Relaxed structures from a DFT study of these cases:
- a Ga dangling bond (backed by three N) with added F near the interface of Al2SiO5 on GaN(0001)
- a Ga dangling bond (backed by three N) near the interface of Al2SiO5 on GaN(0001)

They can include metastable forms and reference structures, such as a clean host or a free molecule. Learned potentials proposed many of the starting structures, and made any amorphous part.

A periodic cell (Al30FGa75H4N75O76Si15, charge +2, net moment 1 μB), relaxed in r2SCAN:
276
Lattice="11.4785 0 0 -0.4415 11.47 0 0.5053 -0.5656 23.5528" pbc="T T T"
N 3.591 0.923 0.005
N 7.22 8.598 0.002
N 1.001 10.137 0.037
N 9.327 10.86 0.023
N 0.471 1.668 0.092
N 2.7 3.987 0.055
N 8.074 5.557 0.069
N 10.287 7.855 0.061
Ga 8.422 0.729 0.466
Ga 5.384 1.501 0.476
Ga 7.565 3.741 0.532
Ga 3.635 7.536 0.503
Ga 5.845 9.827 0.527
Ga 2.281 2.215 0.621
Ga 10.669 3.027 0.605
Ga 4.515 4.529 0.551
Ga 1.413 5.307 0.595
Ga 9.874 6.013 0.585
Ga 6.687 6.825 0.589
Ga 2.834 10.551 0.551
Ga -0.381 11.344 0.586
Ga 0.587 8.339 0.652
Ga 8.908 9.059 0.686
N 8.363 0.714 2.455
N 5.372 1.467 2.468
N 7.612 3.741 2.511
N 4.54 4.52 2.532
N 3.614 7.562 2.523
N 5.861 9.871 2.51
N 2.834 10.625 2.528
N 10.688 11.246 2.477
N 2.398 2.281 2.572
N 10.684 3.009 2.599
N 1.427 5.303 2.568
N 9.826 6.06 2.557
N 6.708 6.779 2.555
N 0.569 8.37 2.6
N 8.87 9.014 2.606
Ga 0.66 1.959 3.097
Ga 5.841 3.238 3.144
Ga 6.638 0.191 3.157
Ga 3.654 0.933 3.182
Ga 8.892 2.453 3.156
Ga 2.807 4.075 3.173
Ga 11.138 4.825 3.199
Ga 8.046 5.528 3.166
Ga 4.949 6.295 3.157
Ga 1.892 7.06 3.226
Ga 10.269 7.838 3.224
Ga 7.107 8.533 3.195
Ga 4.126 9.32 3.163
Ga 9.018 10.799 3.221
Ga 1.238 10.017 3.346
N 0.5 0.138 3.495
N 6.708 0.172 5.122
N 3.618 0.913 5.149
N 8.927 2.445 5.118
N 5.827 3.222 5.113
N 2.77 4.005 5.141
N 8.05 5.516 5.132
N 4.953 6.294 5.121
N 7.139 8.564 5.149
N 4.091 9.34 5.135
N 9.26 10.835 5.136
N 11.148 4.79 5.15
N 1.889 7.02 5.174
N 10.274 7.837 5.174
F 0.627 2.017 5.279
N 1.095 9.98 5.266
Ga 11.088 11.136 5.627
Ga 8.459 0.681 5.813
Ga 5.418 1.444 5.787
Ga 7.571 3.742 5.768
Ga 4.546 4.539 5.784
Ga 1.448 5.261 5.819
Ga 9.799 6.069 5.783
Ga 6.704 6.786 5.782
Ga 3.653 7.562 5.805
Ga 8.884 9.046 5.815
Ga 5.838 9.848 5.799
Ga 2.577 2.295 5.921
Ga 10.507 3.17 5.874
Ga 0.574 8.243 5.879
Ga 2.811 10.592 5.882
N 11.574 -0.091 7.63
N 8.493 0.688 7.739
N 5.383 1.457 7.726
N 10.691 2.983 7.74
N 7.603 3.726 7.714
N 4.506 4.507 7.729
N 9.832 6.028 7.718
N 6.707 6.789 7.725
N 3.648 7.556 7.747
N 8.931 9.081 7.749
N 5.832 9.86 7.746
N 2.325 2.206 7.796
N 1.441 5.265 7.753
N 0.566 8.33 7.808
N 2.769 10.611 7.814
Ga 8.051 5.527 8.327
Ga 6.716 0.183 8.361
Ga 0.521 1.671 8.351
Ga 8.92 2.464 8.404
Ga 5.824 3.244 8.383
Ga 2.763 4.024 8.442
Ga 11.161 4.775 8.398
Ga 4.95 6.278 8.425
Ga 1.902 7.05 8.425
Ga 10.268 7.811 8.389
Ga 7.156 8.572 8.385
Ga 0.985 10.137 8.439
Ga 9.364 10.869 8.387
Ga 3.663 0.904 8.458
Ga 4.084 9.309 8.457
N 8.075 5.54 10.243
N 6.714 0.219 10.273
N 0.505 1.683 10.311
N 8.95 2.486 10.342
N 5.815 3.258 10.319
N 11.171 4.752 10.325
N 1.899 7.047 10.344
N 10.3 7.801 10.311
N 7.15 8.564 10.317
N 3.644 0.909 10.399
N 2.744 4.004 10.385
N 4.94 6.254 10.374
N 4.076 9.287 10.396
N 9.325 10.864 10.357
N 0.973 10.171 10.451
Ga 2.283 2.197 10.892
Ga 7.599 3.791 10.875
Ga 9.827 6.034 10.883
Ga 6.721 6.773 10.911
Ga 0.576 8.323 10.946
Ga 5.847 9.875 10.922
Ga 11.49 -0.067 11.043
Ga 8.448 0.702 10.965
Ga 5.412 1.457 10.961
Ga 10.706 2.996 10.984
Ga 1.434 5.3 11.002
Ga 8.92 9.03 11.003
Ga 4.508 4.504 11.078
Ga 3.64 7.517 11.144
Ga 2.81 10.578 11.125
H 9.08 8.761 12.492
O 6.026 10.36 12.618
O 2.229 2.077 12.743
O 7.575 3.818 12.715
O 9.788 5.666 12.716
O 6.838 6.394 12.689
O 0.937 8.201 12.745
O 8.36 1.068 12.829
O 5.46 1.809 12.808
O 11.092 0.365 12.89
O 11.107 3.149 12.875
O 4.158 4.151 12.932
O 1.179 5.449 12.888
O 3.565 7.06 12.912
O 3.3 10.408 12.883
Al 7.122 2.243 13.419
Al 0.616 1.769 13.524
Al 11.13 4.82 13.516
Al 8.189 5.419 13.532
Al 3.864 2.227 13.611
Al 2.165 6.63 13.831
Al 9.512 0.163 13.892
O 8.141 10.078 14.043
Si 6.454 10.073 14.11
Si 0.546 8.818 14.185
Al 6.346 7.037 14.296
O 1.323 10.206 14.446
Si 2.866 10.779 14.379
Si 4.286 4.746 14.47
O 10.49 8.864 14.503
O 3.458 0.877 14.637
O 8.121 7.022 14.629
O 5.929 8.645 14.624
O 8.783 4.459 14.887
O 5.57 5.582 14.859
Al 8.833 8.616 14.882
O 7.134 2.395 15.086
O 4.094 3.231 15.146
O 2.956 5.494 15.122
O 1.164 7.541 15.08
O 6.478 -0.277 15.163
O 0.792 1.751 15.195
O 11.199 5.251 15.286
O 9.746 0.754 15.464
O 3.552 10.27 15.841
Si 9.77 4.763 16.056
Al 0.094 6.772 16.437
O 8.619 9.193 16.46
Al 5.61 -0.376 16.647
Al 1.072 0.861 16.586
Si 6.693 2.443 16.578
Al 3.661 2.398 16.766
O 5.328 1.524 16.85
O 10.108 3.396 16.917
O 0.752 10.61 16.885
Al 9.507 1.362 17.011
O 1.752 3.526 17.022
Al 2.767 5.045 16.988
O 9.689 6.131 16.965
O 6.626 3.899 17.22
O 2.702 0.994 17.304
O 1.453 6.193 17.427
O 11.155 8.169 17.405
Al 2.651 10.649 17.385
O 7.797 1.617 17.532
O 4.017 3.894 17.748
O 3.883 6.621 17.698
O 6.697 6.804 17.735
Al 11.708 3.262 17.77
O 6.525 10.13 17.761
O 11.304 1.404 17.906
Si 8.136 9.7 17.858
Si 0.387 9.444 17.972
O 9.366 -0.282 18.241
Al 8.421 6.756 18.225
O 2.022 9.075 18.187
O 4.204 10.817 18.21
Al 2.402 7.347 18.437
Si 5.308 6.911 18.524
Al 5.573 4.094 18.585
O 8.417 8.453 18.873
Al 5.429 10.075 19.21
O 11.252 10.202 19.228
Al 10.75 0.149 19.259
O 11.321 4.101 19.262
O 8.811 5.326 19.276
O 4.942 8.311 19.299
Al 7.535 1.722 19.372
O 9.151 2.553 19.489
O 5.379 5.59 19.549
O 6.204 2.825 19.638
Si 9.729 4.107 19.693
O 7.082 0.08 19.946
O 2.054 6.993 20.046
O 10.676 0.906 20.916
O 5.345 10.032 21.077
O 1.744 -0.358 21.327
O 1.413 2.567 21.31
O 10.076 3.838 21.328
O 2.317 4.73 21.269
O 9.393 7.299 21.299
O 6.349 7.489 21.317
O 8.037 9.87 21.338
O 7.644 1.945 21.356
O 4.606 2.598 21.41
O 2.934 9.058 21.354
Al 9.416 2.147 21.519
Si 6.236 2.928 21.49
Al 0.445 4.236 21.49
O 6.697 4.471 21.501
Al 5.664 5.867 21.473
O 0.294 6.036 21.471
Si 2.404 6.358 21.473
O 4.04 6.673 21.496
Al 4.612 8.426 21.47
O 0.229 8.661 21.455
Si 6.746 10.814 21.46
Al 7.925 8.141 21.638
Al 0.82 1 21.755
Al 3.05 3.219 21.754
Si 10.878 7.324 21.849
Si 1.524 9.594 21.797
H 4.056 0.355 22.536
H 8.548 4.996 22.601
H 9.762 10.206 22.559
N 7.162 -0.343 23.243
N 9.459 1.933 23.431
N 6.312 2.695 23.418
N 2.308 6.528 23.365
N 11.69 4.176 23.491
N 5.469 5.72 23.509
N 4.63 8.733 23.469

A periodic cell (Al30FGa75H4N75O76Si15, charge +3), relaxed in r2SCAN:
276
Lattice="11.4785 0 0 -0.4415 11.47 0 0.5053 -0.5656 23.5528" pbc="T T T"
N 3.582 0.928 0.022
N 10.311 7.866 0.049
N 0.438 1.628 0.076
N 2.694 3.945 0.083
N 8.087 5.57 0.068
N 7.207 8.597 0.063
Ga 8.411 0.753 0.434
Ga -0.401 11.25 0.372
Ga 5.379 1.513 0.47
Ga 7.567 3.766 0.522
Ga 4.516 4.524 0.547
Ga 3.668 7.533 0.499
Ga 5.872 9.824 0.493
Ga 2.869 10.548 0.543
Ga 10.664 3.009 0.605
Ga 1.425 5.292 0.598
Ga 9.882 6.027 0.577
Ga 6.706 6.854 0.576
Ga 0.616 8.32 0.629
Ga 8.893 9.068 0.612
Ga 2.235 2.177 0.651
N 10.683 11.238 2.281
N 8.329 0.773 2.437
N 5.356 1.497 2.468
N 7.596 3.781 2.507
N 4.521 4.522 2.536
N 3.636 7.565 2.522
N 5.881 9.903 2.509
N 2.91 10.619 2.522
N 2.32 2.232 2.623
N 10.657 3.022 2.613
N 1.429 5.299 2.573
N 9.832 6.095 2.556
N 6.726 6.808 2.569
N 0.606 8.357 2.58
N 8.948 9.123 2.579
N 0.582 0.057 3.089
Ga 6.62 0.216 3.149
Ga 5.835 3.259 3.146
Ga 7.148 8.584 3.148
Ga 3.66 0.932 3.186
Ga 0.58 1.971 3.215
Ga 8.857 2.498 3.158
Ga 2.79 4.059 3.178
Ga 11.132 4.848 3.196
Ga 8.051 5.559 3.165
Ga 4.966 6.303 3.156
Ga 1.918 7.053 3.219
Ga 10.293 7.879 3.201
Ga 4.175 9.316 3.162
Ga 9.012 10.919 3.193
Ga 1.311 9.986 3.276
N 6.721 0.194 5.123
N 8.911 2.478 5.124
N 5.822 3.243 5.119
N 2.751 4.013 5.149
N 8.055 5.542 5.135
N 4.954 6.312 5.125
N 7.157 8.606 5.125
N 4.084 9.359 5.141
N 9.336 10.927 5.114
N 3.63 0.933 5.157
N 11.15 4.798 5.152
N 1.886 7.056 5.173
N 10.28 7.87 5.158
N 1.047 10.089 5.203
F 0.569 1.871 5.292
Ga 8.46 0.716 5.822
Ga 5.43 1.464 5.796
Ga 7.559 3.775 5.776
Ga 4.541 4.558 5.787
Ga 1.442 5.289 5.824
Ga 9.8 6.099 5.779
Ga 6.711 6.82 5.768
Ga 3.657 7.579 5.811
Ga 8.895 9.09 5.785
Ga 5.841 9.871 5.795
Ga 11.076 11.127 5.847
Ga 2.589 2.306 5.936
Ga 10.48 3.199 5.892
Ga 0.572 8.29 5.853
Ga 2.807 10.621 5.874
N 11.57 -0.087 7.74
N 8.487 0.702 7.749
N 5.379 1.468 7.738
N 7.597 3.74 7.722
N 4.5 4.521 7.733
N 9.829 6.051 7.716
N 6.704 6.807 7.717
N 8.931 9.114 7.726
N 5.832 9.874 7.747
N 2.316 2.218 7.805
N 10.685 2.996 7.753
N 1.436 5.286 7.757
N 3.643 7.571 7.753
N 0.562 8.364 7.79
N 2.758 10.622 7.811
Ga 8.045 5.545 8.326
Ga 6.709 0.192 8.379
Ga 0.519 1.702 8.391
Ga 8.908 2.477 8.42
Ga 5.817 3.258 8.389
Ga 2.758 4.043 8.447
Ga 11.156 4.797 8.401
Ga 4.947 6.294 8.428
Ga 1.893 7.074 8.425
Ga 10.258 7.839 8.383
Ga 7.16 8.584 8.378
Ga 9.334 10.88 8.433
Ga 3.658 0.914 8.466
Ga 4.086 9.323 8.457
Ga 1.002 10.137 8.496
N 8.062 5.54 10.244
N 6.704 0.216 10.301
N 0.497 1.693 10.337
N 5.803 3.265 10.325
N 11.163 4.765 10.328
N 1.878 7.073 10.348
N 10.27 7.823 10.307
N 7.158 8.564 10.308
N 3.633 0.916 10.409
N 8.938 2.486 10.36
N 2.735 4.015 10.389
N 4.927 6.265 10.382
N 4.076 9.299 10.399
N 9.317 10.877 10.376
N 0.975 10.178 10.484
Ga 2.276 2.211 10.908
Ga 7.586 3.793 10.88
Ga 9.814 6.047 10.874
Ga 6.714 6.78 10.913
Ga 5.849 9.866 10.931
Ga 8.441 0.699 10.992
Ga 5.401 1.468 10.963
Ga 10.695 3.008 10.991
Ga 1.429 5.318 10.999
Ga 0.542 8.334 10.961
Ga 8.906 9.049 11.032
Ga 11.483 -0.063 11.066
Ga 4.499 4.512 11.085
Ga 3.624 7.53 11.147
Ga 2.814 10.582 11.143
H 9.102 8.932 12.544
O 6.219 10.187 12.636
O 7.561 3.786 12.722
O 9.779 5.663 12.703
O 6.834 6.389 12.692
O 5.458 1.774 12.822
O 2.218 2.064 12.755
O 0.737 8.199 12.763
O 11.083 0.339 12.919
O 8.353 1.001 12.867
O 11.104 3.144 12.876
O 4.153 4.13 12.935
O 1.194 5.45 12.885
O 3.524 7.099 12.919
O 3.341 10.371 12.893
Al 7.121 2.204 13.432
Al 0.602 1.761 13.535
Al 11.136 4.824 13.487
Al 8.181 5.391 13.52
Al 3.854 2.186 13.62
Al 9.508 0.101 13.931
Al 2.188 6.582 13.878
Si 0.502 8.792 14.232
Si 6.465 9.994 14.181
Al 6.336 6.995 14.316
O 8.158 10.012 14.322
O 1.299 10.184 14.42
Si 2.851 10.741 14.377
Si 4.298 4.693 14.481
O 3.429 0.838 14.632
O 8.109 6.958 14.654
O 5.915 8.588 14.726
O 8.826 4.417 14.848
O 10.49 8.789 14.761
O 5.587 5.522 14.856
O 6.409 -0.302 15.135
O 7.177 2.351 15.102
O 2.98 5.463 15.137
O 1.202 7.535 15.098
Al 8.822 8.507 15.079
O 0.773 1.759 15.21
O 4.093 3.185 15.152
O 11.246 5.244 15.251
O 9.778 0.729 15.484
O 3.519 10.235 15.846
Si 9.818 4.775 15.992
Al 0.107 6.787 16.452
Al 5.562 -0.389 16.632
Al 1.026 0.807 16.569
Si 6.691 2.412 16.584
Al 3.618 2.398 16.794
O 8.557 8.665 16.798
O 5.323 1.507 16.857
Al 9.539 1.617 16.881
O 10.148 3.405 16.862
O 9.729 6.133 16.895
O 0.72 10.557 16.877
O 1.799 3.503 17.031
Al 2.797 5.05 17.008
O 6.645 3.873 17.211
O 2.658 0.968 17.295
O 1.459 6.174 17.429
Al 2.625 10.632 17.383
O 7.847 1.606 17.517
O 11.168 8.117 17.535
O 3.873 6.611 17.7
O 6.664 6.801 17.664
O 6.493 10.079 17.748
Al 0.269 3.254 17.77
O 4.042 3.893 17.751
O 11.24 1.395 17.877
Si 0.395 9.431 18.022
Si 8.056 9.611 17.999
Al 8.405 6.81 18.061
O 2.029 9.069 18.21
O 4.176 10.823 18.199
O 8.891 10.982 18.342
Si 5.306 6.912 18.507
Al 2.395 7.334 18.451
Al 5.599 4.101 18.579
Al 10.701 0.128 19.237
O 11.311 4.126 19.209
O 8.831 5.397 19.192
O 8.196 8.383 19.151
Al 5.385 10.096 19.213
O 4.955 8.312 19.284
O 11.297 10.242 19.259
Al 7.541 1.733 19.355
O 9.127 2.619 19.474
O 5.417 5.601 19.535
O 6.208 2.827 19.632
Si 9.726 4.172 19.665
O 7.02 0.102 19.905
O 2.086 6.963 20.06
O 10.666 0.932 20.877
Al 7.995 8.22 21.001
O 5.37 10.029 21.072
O 1.758 -0.361 21.344
O 7.651 1.917 21.341
O 1.412 2.569 21.313
O 10.085 3.878 21.3
O 2.347 4.714 21.292
O 9.438 7.326 21.281
O 6.413 7.508 21.294
O 2.989 9.071 21.285
O 8.064 9.961 21.289
O 4.618 2.592 21.415
O 0.282 8.646 21.422
Si 6.743 10.864 21.442
Al 9.42 2.185 21.492
Si 6.247 2.925 21.483
Al 0.455 4.24 21.522
O 6.733 4.462 21.485
Al 5.729 5.882 21.471
O 0.307 6.022 21.476
Si 2.462 6.337 21.482
O 4.091 6.671 21.493
Al 4.657 8.422 21.468
Al 0.807 0.999 21.719
Al 3.06 3.196 21.774
Si 10.912 7.324 21.837
Si 1.581 9.576 21.753
H 9.604 10.204 22.472
H 4.034 0.373 22.553
H 8.56 5.024 22.6
N 7.154 -0.324 23.227
N 9.457 1.957 23.411
N 6.321 2.7 23.41
N 2.343 6.507 23.361
N 11.695 4.167 23.508
N 5.492 5.708 23.506
N 4.646 8.728 23.455
N 1.559 9.534 23.544
N 9.784 10.3 23.476

A periodic cell (Al30FGa75H4N75O76Si15, charge +4, net moment 1 μB), relaxed in r2SCAN:
276
Lattice="11.4785 0 0 -0.4415 11.47 0 0.5053 -0.5656 23.5528" pbc="T T T"
N 3.617 0.94 0.043
N 8.107 5.558 0.035
N 0.493 1.692 0.065
N 2.734 3.978 0.09
N 10.35 7.862 0.054
Ga -0.373 11.333 0.329
Ga 8.468 0.743 0.433
N 4.986 6.299 0.365
Ga 5.424 1.483 0.476
Ga 7.586 3.744 0.492
Ga 3.636 7.627 0.524
Ga 5.94 9.831 0.512
Ga 10.684 3.031 0.598
Ga 1.469 5.318 0.63
Ga 9.905 6.026 0.591
Ga 6.8 6.877 0.599
Ga 8.913 9.059 0.606
Ga 2.87 10.593 0.589
Ga 2.292 2.209 0.655
Ga 4.516 4.469 0.652
Ga 0.63 8.355 0.662
N 10.707 11.222 2.247
N 8.415 0.725 2.442
N 5.41 1.464 2.477
N 7.632 3.752 2.496
N 3.646 7.589 2.546
N 5.902 9.881 2.515
N 2.398 2.263 2.619
N 10.691 3.023 2.598
N 4.554 4.505 2.61
N 1.459 5.302 2.595
N 9.85 6.071 2.557
N 6.759 6.788 2.582
N 0.605 8.36 2.606
N 8.929 9.052 2.576
N 2.873 10.625 2.559
N 0.576 0.085 3.073
Ga 0.651 1.998 3.138
Ga 6.681 0.193 3.16
Ga 3.7 0.936 3.206
Ga 8.901 2.472 3.159
Ga 5.88 3.232 3.168
Ga 2.818 4.066 3.224
Ga 11.158 4.839 3.209
Ga 8.075 5.524 3.181
Ga 4.987 6.305 3.171
Ga 1.928 7.057 3.243
Ga 10.293 7.849 3.219
Ga 7.158 8.553 3.186
Ga 4.182 9.334 3.192
Ga 9.055 10.82 3.208
Ga 1.287 9.973 3.354
N 6.751 0.17 5.128
N 8.94 2.453 5.122
N 5.85 3.219 5.134
N 8.072 5.518 5.145
N 4.972 6.3 5.136
N 7.175 8.585 5.147
N 9.368 10.888 5.124
N 3.655 0.916 5.169
F 0.587 1.819 5.224
N 2.765 3.998 5.176
N 11.169 4.777 5.16
N 1.902 7.042 5.189
N 10.294 7.843 5.173
N 4.104 9.351 5.159
N 1.066 10.065 5.257
Ga 8.489 0.69 5.825
Ga 5.458 1.44 5.807
Ga 7.588 3.749 5.789
Ga 4.564 4.539 5.797
Ga 1.457 5.273 5.843
Ga 9.816 6.072 5.798
Ga 6.729 6.797 5.79
Ga 3.674 7.565 5.824
Ga 8.913 9.058 5.817
Ga 5.863 9.854 5.815
Ga 2.6 2.283 5.94
Ga 10.513 3.165 5.89
Ga 0.583 8.263 5.883
Ga 2.827 10.605 5.902
Ga 11.091 11.097 5.886
N 5.399 1.443 7.744
N 7.616 3.719 7.731
N 4.511 4.498 7.74
N 9.838 6.03 7.731
N 6.715 6.788 7.735
N 11.575 -0.11 7.764
N 8.502 0.678 7.752
N 2.324 2.19 7.805
N 10.704 2.968 7.753
N 1.445 5.265 7.771
N 3.652 7.55 7.76
N 0.565 8.334 7.811
N 8.94 9.086 7.754
N 5.849 9.855 7.759
N 2.768 10.599 7.832
Ga 8.055 5.523 8.341
Ga 6.727 0.17 8.396
Ga 0.533 1.679 8.406
Ga 8.924 2.453 8.426
Ga 5.832 3.236 8.39
Ga 2.764 4.014 8.449
Ga 11.163 4.773 8.406
Ga 4.955 6.272 8.434
Ga 1.904 7.052 8.438
Ga 10.267 7.812 8.415
Ga 7.164 8.564 8.409
Ga 3.675 0.896 8.465
Ga 4.104 9.3 8.463
Ga 1.004 10.107 8.503
Ga 9.337 10.857 8.451
N 6.721 0.193 10.319
N 5.812 3.243 10.322
N 11.159 4.741 10.329
N 8.064 5.524 10.258
N 10.275 7.799 10.344
N 7.152 8.55 10.345
N 3.649 0.894 10.403
N 0.51 1.665 10.354
N 8.946 2.466 10.367
N 2.729 3.977 10.391
N 4.927 6.243 10.382
N 1.882 7.049 10.358
N 4.086 9.276 10.395
N 9.312 10.856 10.386
N 0.956 10.143 10.483
Ga 2.292 2.172 10.924
Ga 7.59 3.774 10.886
Ga 9.814 6.019 10.894
Ga 6.709 6.757 10.926
Ga 8.452 0.687 11.016
Ga 5.418 1.448 10.966
Ga 10.702 2.985 10.988
Ga 1.428 5.289 10.992
Ga 0.554 8.301 10.988
Ga 5.847 9.855 10.974
Ga 11.473 -0.09 11.07
Ga 4.499 4.487 11.065
Ga 3.631 7.513 11.149
Ga 8.907 9.031 11.051
Ga 2.796 10.557 11.072
H 9.067 8.942 12.565
O 7.561 3.779 12.726
O 9.768 5.643 12.726
O 6.801 6.358 12.704
O 6.017 10.245 12.703
O 5.475 1.777 12.82
O 2.257 1.911 12.781
O 0.8 8.149 12.815
O 3.158 10.284 12.836
O 11.037 0.322 12.912
O 8.35 0.992 12.894
O 11.128 3.119 12.869
O 4.113 4.096 12.889
O 1.154 5.454 12.861
O 3.504 7.083 12.917
Al 7.132 2.21 13.444
Al 0.588 1.713 13.507
Al 11.131 4.794 13.492
Al 8.164 5.396 13.533
Al 3.877 2.147 13.619
Al 2.071 6.69 13.808
Al 9.482 0.073 13.972
Si 0.392 8.814 14.238
Si 6.357 9.99 14.228
Al 6.269 6.96 14.319
O 8.047 10.027 14.316
Si 2.691 10.669 14.295
Si 4.164 4.713 14.413
O 1.096 10.283 14.357
O 3.726 0.69 14.661
O 8.046 6.954 14.674
O 5.853 8.553 14.732
O 10.36 8.837 14.659
O 5.462 5.508 14.847
O 8.748 4.403 14.863
O 7.145 2.267 15.127
O 3.915 3.201 15.102
O 2.849 5.493 15.052
O 1.081 7.578 15.138
Al 8.715 8.528 15.082
O 0.853 1.687 15.162
O 6.33 -0.355 15.252
O 11.219 5.167 15.26
O 9.839 0.64 15.55
O 3.25 10.072 15.741
Si 9.781 4.68 15.991
Al 4.958 -0.008 16.183
Al 0.896 0.702 16.517
Al 11.527 6.738 16.491
Si 6.638 2.428 16.595
O 5.161 1.687 16.812
Al 3.389 2.489 16.773
O 10.085 3.291 16.819
O 8.567 8.759 16.797
O 1.752 3.491 16.929
Al 2.719 5.089 16.892
O 9.718 6.067 16.884
O 0.6 10.465 16.905
Al 9.438 1.336 17.044
O 2.594 0.892 17.158
O 6.598 3.909 17.183
Al 2.484 10.523 17.334
O 1.444 6.191 17.44
O 3.862 6.626 17.435
O 7.731 1.636 17.608
O 6.736 6.899 17.562
O 11.076 8.048 17.597
Al 11.693 3.206 17.665
O 3.919 3.95 17.721
O 11.298 1.374 17.9
O 4.134 10.812 17.926
Al 8.474 6.814 18.05
Si 0.301 9.36 18.086
Si 8.188 9.625 18.098
O 9.455 -0.367 18.231
Si 5.285 6.963 18.205
O 1.953 9.036 18.247
O 6.693 10.108 18.196
Al 2.47 7.333 18.407
Al 5.483 4.091 18.482
O 11.343 4.224 19.024
Al 5.211 9.956 18.989
O 4.762 8.253 19.06
O 8.819 5.403 19.22
O 8.455 8.328 19.159
Al 10.764 0.173 19.288
O 5.362 5.676 19.287
O 11.229 10.188 19.325
Al 7.571 2.028 19.431
O 9.239 2.663 19.42
Si 9.826 4.224 19.611
O 6.113 2.976 19.674
O 2.245 6.966 20.032
O 7.602 0.58 20.415
O 5.492 10.137 20.83
O 10.718 1.005 20.892
Al 5.589 6.092 20.98
Al 8.103 8.158 20.989
O 6.423 7.599 21.128
O 10.259 3.929 21.232
O 1.723 -0.331 21.343
O 1.487 2.625 21.304
O 2.493 4.742 21.319
O 9.529 7.216 21.298
O 3.054 9.231 21.255
O 8.153 9.871 21.287
O 7.752 2.8 21.39
O 0.367 8.628 21.418
Si 6.891 10.847 21.428
O 4.61 2.337 21.465
Al 9.441 2.276 21.463
O 0.508 6.066 21.501
Si 2.464 6.367 21.499
Al 4.688 8.595 21.538
Si 6.121 3.04 21.576
Al 0.566 4.256 21.577
O 4.118 6.815 21.6
Al 0.847 1.075 21.719
Al 3.153 3.194 21.782
O 5.915 4.638 21.75
Si 1.613 9.626 21.754
Si 10.998 7.316 21.854
H 9.634 10.186 22.462
H 4.087 0.408 22.573
H 8.63 5.033 22.567
N 7.212 -0.351 23.219
N 9.484 1.951 23.389
N 2.369 6.546 23.398
N 6.308 2.695 23.463
N 11.74 4.192 23.521
N 7.744 8.022 23.525
N 4.686 8.809 23.467
N 1.577 9.568 23.548
N 9.831 10.288 23.464
